Relaxed structures from a DFT study of these cases:
- rutile TiO2 with 1 Al for Ti and 1 Sb for Ti in 16 formula units; lowest arrangement found, stress-free
- anatase TiO2 with 1 Al for Ti and 1 Sb for Ti in 16 formula units; lowest arrangement found, stress-free
- α-PbO2-type TiO2 with 1 Al for Ti and 1 Sb for Ti in 16 formula units; lowest arrangement found, stress-free
- brookite TiO2 with 1 Al for Ti and 1 Sb for Ti in 16 formula units; lowest arrangement found, stress-free

They can include metastable forms, forms that only their symmetry keeps from distorting, and reference structures, such as a clean host or a free molecule. Many lattices were held, and may come from another functional. Learned potentials proposed many of the starting structures, and made any amorphous part.

A crystal, started in the brookite structure (1 Al, 32 O, 1 Sb and 14 Ti atoms), relaxed in PBEsol with the lattice free:
48
Lattice="-0.0055 5.4393 5.1233 0.0004 5.4455 -5.1299 -9.171 0.0042 0.0052" pbc="T T T"
Ti -1.208 4.95 -4.442
O -9.081 6.263 -4.194
O -4.511 6.261 -3.502
Ti -5.833 4.941 -3.238
O -2.126 4.85 -2.767
O -2.477 7.566 -2.756
O -6.691 3.322 -2.376
O -7.076 6.037 -2.344
Ti -1.113 3.238 -1.941
Ti -3.413 5.961 -1.891
Ti -1.162 8.592 -1.785
O -9.068 1.883 -1.647
O -4.686 4.643 -1.62
O -9.067 7.316 -1.593
O -0.068 4.621 -0.956
O -4.501 1.929 -0.936
O -4.479 7.365 -0.941
Ti -5.793 3.287 -0.692
Al -7.957 6.023 -0.682
Ti -5.766 8.679 -0.708
O -2.481 0.612 -0.18
O -2.119 3.314 -0.186
O -2.479 6.071 -0.191
O -2.119 8.771 -0.162
O -7.058 2.118 0.203
O -6.707 4.854 0.18
O -7.049 7.541 0.155
O -6.712 10.283 0.194
Ti -3.448 2.178 0.715
Sb -1.168 4.86 0.678
Ti -3.443 7.666 0.738
O -9.01 6.276 0.908
O -4.683 3.54 0.953
O -4.697 8.98 0.952
O -4.501 6.257 1.622
O -0.074 8.988 1.627
O -0.08 3.507 1.686
Ti -5.806 4.918 1.825
Ti -7.959 7.614 1.841
Ti -7.947 2.142 1.879
O -2.118 4.831 2.402
O -2.47 7.565 2.378
O -6.688 3.318 2.742
O -7.046 6.048 2.761
Ti -3.451 5.974 3.268
O -4.686 4.645 3.521
O -0.096 4.613 4.195
Ti -7.999 5.947 4.423

A crystal, started in the brookite structure (1 Al, 32 O, 1 Sb and 14 Ti atoms), loosely relaxed in r2SCAN+rVV10 with the lattice free:
48
Lattice="-0.0042 5.4381 5.1256 0.0016 5.4418 -5.1295 -9.1614 0.0023 0.0052" pbc="T T T"
Ti -1.204 4.946 -4.438
O -9.074 6.262 -4.193
O -4.508 6.263 -3.496
Ti -5.825 4.938 -3.238
O -2.124 4.842 -2.765
O -2.468 7.556 -2.754
O -6.688 3.321 -2.378
O -7.066 6.034 -2.334
Ti -1.112 3.241 -1.933
Ti -3.41 5.958 -1.882
Ti -1.158 8.591 -1.786
O -9.062 1.88 -1.646
O -4.677 4.634 -1.62
O -9.058 7.306 -1.589
O -4.499 1.921 -0.933
O -0.064 4.622 -0.95
O -4.476 7.354 -0.935
Ti -5.793 3.281 -0.693
Al -7.951 6.016 -0.681
Ti -5.76 8.675 -0.706
O -2.474 0.617 -0.181
O -2.115 3.323 -0.179
O -2.462 6.067 -0.187
O -2.119 8.771 -0.164
O -7.045 2.108 0.207
O -6.709 4.848 0.179
O -7.041 7.526 0.151
O -6.707 10.269 0.198
Ti -3.442 2.179 0.716
Sb -1.16 4.859 0.68
Ti -3.433 7.662 0.741
O -4.675 3.544 0.948
O -9.005 6.268 0.909
O -4.685 8.98 0.951
O -4.498 6.258 1.625
O -0.072 8.984 1.628
O -0.078 3.512 1.68
Ti -5.799 4.916 1.821
Ti -7.95 7.608 1.834
Ti -7.94 2.138 1.887
O -2.113 4.828 2.392
O -2.463 7.559 2.382
O -6.686 3.322 2.744
O -7.035 6.049 2.762
Ti -3.443 5.969 3.272
O -4.675 4.635 3.516
O -0.093 4.61 4.197
Ti -7.989 5.947 4.422

A crystal, started in the brookite structure (1 Al, 32 O, 1 Sb and 14 Ti atoms), loosely relaxed in LDA with the lattice free:
48
Lattice="-0.0043 5.393 5.0841 0.002 5.3983 -5.0898 -9.0979 0.0019 0.0056" pbc="T T T"
Ti -1.192 4.897 -4.402
O -9.007 6.208 -4.158
O -4.474 6.207 -3.478
Ti -5.781 4.89 -3.217
O -2.109 4.805 -2.74
O -2.454 7.5 -2.734
O -6.639 3.293 -2.359
O -7.017 5.981 -2.326
Ti -1.109 3.219 -1.924
Ti -3.387 5.92 -1.872
Ti -1.15 8.523 -1.765
O -8.995 1.865 -1.634
O -4.648 4.603 -1.604
O -8.991 7.248 -1.575
O -0.065 4.581 -0.951
O -4.464 1.911 -0.934
O -4.44 7.302 -0.935
Ti -5.746 3.263 -0.685
Al -7.89 5.969 -0.678
Ti -5.723 8.614 -0.703
O -2.461 0.606 -0.176
O -2.101 3.284 -0.186
O -2.457 6.019 -0.186
O -2.104 8.695 -0.155
O -6.999 2.095 0.198
O -6.657 4.81 0.176
O -6.99 7.473 0.151
O -6.658 10.19 0.188
Ti -3.416 2.151 0.708
Sb -1.156 4.817 0.678
Ti -3.417 7.592 0.733
O -4.645 3.51 0.947
O -8.937 6.221 0.905
O -4.66 8.904 0.95
O -4.463 6.201 1.606
O -0.07 8.915 1.61
O -0.078 3.475 1.673
Ti -5.755 4.868 1.813
Ti -7.89 7.546 1.826
Ti -7.885 2.113 1.866
O -2.1 4.786 2.39
O -2.446 7.495 2.363
O -6.635 3.288 2.719
O -6.985 5.997 2.738
Ti -3.417 5.928 3.247
O -4.651 4.604 3.496
O -0.097 4.573 4.16
Ti -7.935 5.906 4.385
